Relaxed structures: InH2F

A uniaxial stress strained InH2F along [001]. Positive strain is tensile. Indices refer to the conventional cell of the ordered crystal (P4/mmm). The atoms and the rest of the lattice relaxed, so that the only stress is the imposed one.

InH2F (P4/mmm), relaxed in LDA (SIESTA):
{"group": "P4/mmm", "cell": {"a": 3.739, "c": 4.277}, "sites": [["F", "1c", 0.5, 0.5, 0], ["H", "2e", 0, 0.5, 0.5], ["In", "1d", 0.5, 0.5, 0.5]]}

InH2F (P4/mmm), -1.5% uniaxial strain along [001], relaxed in r2SCAN (VASP):
{"group": "P4/mmm", "cell": {"a": 3.758, "c": 4.226}, "sites": [["F", "1c", 0.5, 0.5, 0], ["H", "2e", 0, 0.5, 0.5], ["In", "1d", 0.5, 0.5, 0.5]]}

InH2F (P4/mmm), -1.5% uniaxial strain along [001], relaxed in PBEsol (Quantum ESPRESSO):
{"group": "P4/mmm", "cell": {"a": 3.765, "c": 4.22}, "sites": [["F", "1c", 0.5, 0.5, 0], ["H", "2e", 0, 0.5, 0.5], ["In", "1d", 0.5, 0.5, 0.5]]}

InH2F (P4/mmm), -1.5% uniaxial strain along [001], relaxed in LDA (SIESTA):
{"group": "P4/mmm", "cell": {"a": 3.744, "c": 4.213}, "sites": [["F", "1c", 0.5, 0.5, 0], ["H", "2e", 0, 0.5, 0.5], ["In", "1d", 0.5, 0.5, 0.5]]}

InH2F (P4/mmm), -0.75% uniaxial strain along [001], relaxed in r2SCAN (VASP):
{"group": "P4/mmm", "cell": {"a": 3.755, "c": 4.258}, "sites": [["F", "1c", 0.5, 0.5, 0], ["H", "2e", 0, 0.5, 0.5], ["In", "1d", 0.5, 0.5, 0.5]]}

InH2F (P4/mmm), -0.75% uniaxial strain along [001], relaxed in PBEsol (Quantum ESPRESSO):
{"group": "P4/mmm", "cell": {"a": 3.763, "c": 4.252}, "sites": [["F", "1c", 0.5, 0.5, 0], ["H", "2e", 0, 0.5, 0.5], ["In", "1d", 0.5, 0.5, 0.5]]}

InH2F (P4/mmm), -0.75% uniaxial strain along [001], relaxed in LDA (SIESTA):
{"group": "P4/mmm", "cell": {"a": 3.742, "c": 4.245}, "sites": [["F", "1c", 0.5, 0.5, 0], ["H", "2e", 0, 0.5, 0.5], ["In", "1d", 0.5, 0.5, 0.5]]}

InH2F (P4/mmm), +0.75% uniaxial strain along [001], relaxed in r2SCAN (VASP):
{"group": "P4/mmm", "cell": {"a": 3.75, "c": 4.322}, "sites": [["F", "1c", 0.5, 0.5, 0], ["H", "2e", 0, 0.5, 0.5], ["In", "1d", 0.5, 0.5, 0.5]]}

InH2F (P4/mmm), +0.75% uniaxial strain along [001], relaxed in PBEsol (Quantum ESPRESSO):
{"group": "P4/mmm", "cell": {"a": 3.758, "c": 4.316}, "sites": [["F", "1c", 0.5, 0.5, 0], ["H", "2e", 0, 0.5, 0.5], ["In", "1d", 0.5, 0.5, 0.5]]}

InH2F (P4/mmm), +0.75% uniaxial strain along [001], relaxed in LDA (SIESTA):
{"group": "P4/mmm", "cell": {"a": 3.737, "c": 4.309}, "sites": [["F", "1c", 0.5, 0.5, 0], ["H", "2e", 0, 0.5, 0.5], ["In", "1d", 0.5, 0.5, 0.5]]}

InH2F (P4/mmm), +1.5% uniaxial strain along [001], relaxed in r2SCAN (VASP):
{"group": "P4/mmm", "cell": {"a": 3.747, "c": 4.354}, "sites": [["F", "1c", 0.5, 0.5, 0], ["H", "2e", 0, 0.5, 0.5], ["In", "1d", 0.5, 0.5, 0.5]]}

InH2F (P4/mmm), +1.5% uniaxial strain along [001], relaxed in PBEsol (Quantum ESPRESSO):
{"group": "P4/mmm", "cell": {"a": 3.756, "c": 4.348}, "sites": [["F", "1c", 0.5, 0.5, 0], ["H", "2e", 0, 0.5, 0.5], ["In", "1d", 0.5, 0.5, 0.5]]}

InH2F (P4/mmm), +1.5% uniaxial strain along [001], relaxed in LDA (SIESTA):
{"group": "P4/mmm", "cell": {"a": 3.735, "c": 4.342}, "sites": [["F", "1c", 0.5, 0.5, 0], ["H", "2e", 0, 0.5, 0.5], ["In", "1d", 0.5, 0.5, 0.5]]}

InH2F (P4/mmm), +1.5% uniaxial strain along [001], other dimensions held, relaxed in r2SCAN (VASP):
{"group": "P4/mmm", "cell": {"a": 3.754, "c": 4.354}, "sites": [["F", "1c", 0.5, 0.5, 0], ["H", "2e", 0, 0.5, 0.5], ["In", "1d", 0.5, 0.5, 0.5]]}

InH2F (P4/mmm), +1.5% uniaxial strain along [001], other dimensions held, relaxed in PBEsol (Quantum ESPRESSO):
{"group": "P4/mmm", "cell": {"a": 3.76, "c": 4.348}, "sites": [["F", "1c", 0.5, 0.5, 0], ["H", "2e", 0, 0.5, 0.5], ["In", "1d", 0.5, 0.5, 0.5]]}

InH2F (P4/mmm), +1.5% uniaxial strain along [001], other dimensions held, relaxed in LDA (SIESTA):
{"group": "P4/mmm", "cell": {"a": 3.739, "c": 4.342}, "sites": [["F", "1c", 0.5, 0.5, 0], ["H", "2e", 0, 0.5, 0.5], ["In", "1d", 0.5, 0.5, 0.5]]}
